Relaxed structures: K2In2S3Te

Biaxial strain was applied to K2In2S3Te in the (010) plane. Positive strain is tensile. Indices refer to the conventional cell of the ordered crystal (C2). The atoms and the rest of the lattice relaxed, so that the only stress is the imposed one.

K2In2S3Te (C2), relaxed in HSE06 (VASP):
{"group": "C2", "cell": {"a": 11.853, "b": 7.223, "c": 7.43, "beta": 125.12}, "sites": [["In", "4c", 0.1335, 0.469, 0.3965], ["K", "4c", 0.1512, 0.0091, 0.8819], ["S", "2b", 0, 0.2962, 0.5], ["S", "4c", 0.2477, 0.2185, 0.3285], ["Te", "2a", 0, 0.6647, 0]]}

K2In2S3Te (C2), -1% biaxial strain in the (010) plane, relaxed in HSE06 (VASP):
{"group": "C2", "cell": {"a": 11.73, "b": 7.278, "c": 7.356, "beta": 125.13}, "sites": [["In", "4c", 0.1343, 0.4691, 0.3971], ["K", "4c", 0.151, 0.0086, 0.8818], ["S", "2b", 0, 0.2957, 0.5], ["S", "4c", 0.2476, 0.2186, 0.327], ["Te", "2a", 0, 0.6656, 0]]}

K2In2S3Te (C2), -1% biaxial strain in the (010) plane, relaxed in PBEsol (VASP):
{"group": "C2", "cell": {"a": 11.438, "b": 7.294, "c": 7.352, "beta": 126.46}, "sites": [["In", "4c", 0.1353, 0.4696, 0.3981], ["K", "4c", 0.1512, 0.0072, 0.8822], ["S", "2b", 0, 0.2923, 0.5], ["S", "4c", 0.2461, 0.2188, 0.3207], ["Te", "2a", 0, 0.6703, 0]]}

K2In2S3Te (C2), -1% biaxial strain in the (010) plane, relaxed in r2SCAN (VASP):
{"group": "C2", "cell": {"a": 11.527, "b": 7.338, "c": 7.403, "beta": 126.29}, "sites": [["In", "4c", 0.1351, 0.4695, 0.3977], ["K", "4c", 0.1506, 0.0075, 0.882], ["S", "2b", 0, 0.2948, 0.5], ["S", "4c", 0.2467, 0.2185, 0.3236], ["Te", "2a", 0, 0.668, 0]]}

K2In2S3Te (C2), +1% biaxial strain in the (010) plane, relaxed in HSE06 (VASP):
{"group": "C2", "cell": {"a": 11.967, "b": 7.169, "c": 7.504, "beta": 125.13}, "sites": [["In", "4c", 0.1328, 0.4689, 0.3958], ["K", "4c", 0.1512, 0.0096, 0.8816], ["S", "2b", 0, 0.2968, 0.5], ["S", "4c", 0.2476, 0.2182, 0.3297], ["Te", "2a", 0, 0.6638, 0]]}

K2In2S3Te (C2), +1% biaxial strain in the (010) plane, relaxed in PBEsol (VASP):
{"group": "C2", "cell": {"a": 11.669, "b": 7.188, "c": 7.501, "beta": 126.46}, "sites": [["In", "4c", 0.1335, 0.4696, 0.3967], ["K", "4c", 0.1516, 0.0083, 0.882], ["S", "2b", 0, 0.2934, 0.5], ["S", "4c", 0.2454, 0.2181, 0.3229], ["Te", "2a", 0, 0.6688, 0]]}

K2In2S3Te (C2), +1% biaxial strain in the (010) plane, relaxed in r2SCAN (VASP):
{"group": "C2", "cell": {"a": 11.76, "b": 7.232, "c": 7.553, "beta": 126.29}, "sites": [["In", "4c", 0.1334, 0.4692, 0.3963], ["K", "4c", 0.1513, 0.0086, 0.8823], ["S", "2b", 0, 0.2956, 0.5], ["S", "4c", 0.2466, 0.2182, 0.3265], ["Te", "2a", 0, 0.6663, 0]]}

K2In2S3Te (C2), +2% biaxial strain in the (010) plane, relaxed in HSE06 (VASP):
{"group": "C2", "cell": {"a": 12.086, "b": 7.116, "c": 7.579, "beta": 125.13}, "sites": [["In", "4c", 0.132, 0.4687, 0.3952], ["K", "4c", 0.1509, 0.01, 0.8811], ["S", "2b", 0, 0.2974, 0.5], ["S", "4c", 0.2477, 0.2182, 0.3312], ["Te", "2a", 0, 0.6627, 0]]}

K2In2S3Te (C2), +2% biaxial strain in the (010) plane, relaxed in PBEsol (VASP):
{"group": "C2", "cell": {"a": 11.785, "b": 7.135, "c": 7.575, "beta": 126.46}, "sites": [["In", "4c", 0.1326, 0.4695, 0.3959], ["K", "4c", 0.1514, 0.0088, 0.8815], ["S", "2b", 0, 0.294, 0.5], ["S", "4c", 0.2452, 0.2178, 0.3242], ["Te", "2a", 0, 0.668, 0]]}

K2In2S3Te (C2), +2% biaxial strain in the (010) plane, relaxed in r2SCAN (VASP):
{"group": "C2", "cell": {"a": 11.877, "b": 7.18, "c": 7.627, "beta": 126.29}, "sites": [["In", "4c", 0.1326, 0.4691, 0.3956], ["K", "4c", 0.1512, 0.0091, 0.882], ["S", "2b", 0, 0.2963, 0.5], ["S", "4c", 0.2465, 0.2179, 0.3279], ["Te", "2a", 0, 0.6654, 0]]}

K2In2S3Te (C2), +2% biaxial strain in the (010) plane, other dimensions held, relaxed in HSE06 (VASP):
{"group": "C2", "cell": {"a": 12.086, "b": 7.223, "c": 7.579, "beta": 125.13}, "sites": [["In", "4c", 0.1328, 0.4688, 0.3961], ["K", "4c", 0.149, 0.0099, 0.8798], ["S", "2b", 0, 0.3001, 0.5], ["S", "4c", 0.2476, 0.2183, 0.333], ["Te", "2a", 0, 0.6598, 0]]}

K2In2S3Te (C2), +2% biaxial strain in the (010) plane, other dimensions held, relaxed in PBEsol (VASP):
{"group": "C2", "cell": {"a": 11.785, "b": 7.24, "c": 7.575, "beta": 126.46}, "sites": [["In", "4c", 0.1334, 0.4694, 0.3969], ["K", "4c", 0.1495, 0.0088, 0.8804], ["S", "2b", 0, 0.2965, 0.5], ["S", "4c", 0.2456, 0.2182, 0.3265], ["Te", "2a", 0, 0.6647, 0]]}

K2In2S3Te (C2), +2% biaxial strain in the (010) plane, other dimensions held, relaxed in r2SCAN (VASP):
{"group": "C2", "cell": {"a": 11.877, "b": 7.285, "c": 7.627, "beta": 126.29}, "sites": [["In", "4c", 0.1334, 0.4692, 0.3965], ["K", "4c", 0.1492, 0.0091, 0.8806], ["S", "2b", 0, 0.2989, 0.5], ["S", "4c", 0.2465, 0.2181, 0.3296], ["Te", "2a", 0, 0.6624, 0]]}
